Relaxed crystal structures

U3Si (I4/mcm), relaxed in PBE:
{"group": "I4/mcm", "cell": {"a": 6.008, "c": 8.523}, "sites": [["U", "4b", 0, 0.5, 0.25], ["U", "8h", 0.2216, 0.7216, 0], ["Si", "4a", 0, 0, 0.25]]}

U2Ru3Si (R-3m), relaxed in PBE:
{"group": "R-3m", "cell": {"a": 5.552, "c": 11.211}, "sites": [["U", "6c", 0, 0, 0.3786], ["Ru", "9d", 0.5, 0, 0.5], ["Si", "3a", 0, 0, 0]]}

U5SiSb3 (P63/mcm), relaxed in PBE:
{"group": "P6_3/mcm", "cell": {"a": 9.179, "c": 6.022}, "sites": [["U", "4d", "1/3", "2/3", 0], ["U", "6g", 0.2639, 0, 0.25], ["Sb", "6g", 0.6157, 0, 0.25], ["Si", "2b", 0, 0, 0]]}

U5Ge3Si (P63/mcm), relaxed in PBE:
{"group": "P6_3/mcm", "cell": {"a": 8.565, "c": 5.802}, "sites": [["U", "4d", "1/3", "2/3", 0], ["U", "6g", 0.286, 0, 0.25], ["Ge", "6g", 0.6276, 0, 0.25], ["Si", "2b", 0, 0, 0]]}

U2Rh3Si (R-3m), relaxed in PBE:
{"group": "R-3m", "cell": {"a": 5.539, "c": 11.439}, "sites": [["U", "6c", 0, 0, 0.3851], ["Rh", "9d", 0.5, 0, 0.5], ["Si", "3a", 0, 0, 0]]}

U4ZrSiSb3 (P-6c2), relaxed in PBE:
{"group": "P-6c2", "cell": {"a": 9.067, "c": 6.032}, "sites": [["U", "2c", "1/3", "2/3", 0], ["Zr", "2e", "2/3", "1/3", 0], ["U", "6k", 0.2581, -0.0102, 0.25], ["Sb", "6k", 0.6196, 0.0162, 0.25], ["Si", "2a", 0, 0, 0]]}

UPdSi (Pnma), relaxed in PBE:
{"group": "Pnma", "cell": {"a": 6.951, "b": 4.32, "c": 7.445}, "sites": [["U", "4c", -0.0034, 0.25, 0.6901], ["Pd", "4c", 0.1802, 0.25, 0.0774], ["Si", "4c", 0.7942, 0.25, 0.098]]}

U2Pt3Si (P63/mmc), relaxed in PBE:
{"group": "P6_3/mmc", "cell": {"a": 5.565, "c": 8.043}, "sites": [["U", "4f", "1/3", "2/3", 0.0781], ["Pt", "6h", 0.831, 0.662, 0.25], ["Si", "2a", 0, 0, 0]]}

UPtSi (Pnma), relaxed in PBE:
{"group": "Pnma", "cell": {"a": 7.027, "b": 4.308, "c": 7.4}, "sites": [["U", "4c", -0.0084, 0.25, 0.6895], ["Pt", "4c", 0.1937, 0.25, 0.0845], ["Si", "4c", 0.8075, 0.25, 0.0911]]}

UAuSi (Pnma), relaxed in PBE:
{"group": "Pnma", "cell": {"a": 7.079, "b": 4.321, "c": 7.804}, "sites": [["U", "4c", 0.0074, 0.25, 0.689], ["Au", "4c", 0.1744, 0.25, 0.0757], ["Si", "4c", 0.7841, 0.25, 0.1039]]}

U2Pt2AuSi (Cmcm), relaxed in PBE:
{"group": "Cmcm", "cell": {"a": 5.641, "b": 9.991, "c": 7.925}, "sites": [["U", "8f", 0, 0.3464, 0.0793], ["Au", "4c", 0, 0.8289, 0.25], ["Pt", "8g", 0.2493, 0.0899, 0.25], ["Si", "4a", 0, 0, 0]]}
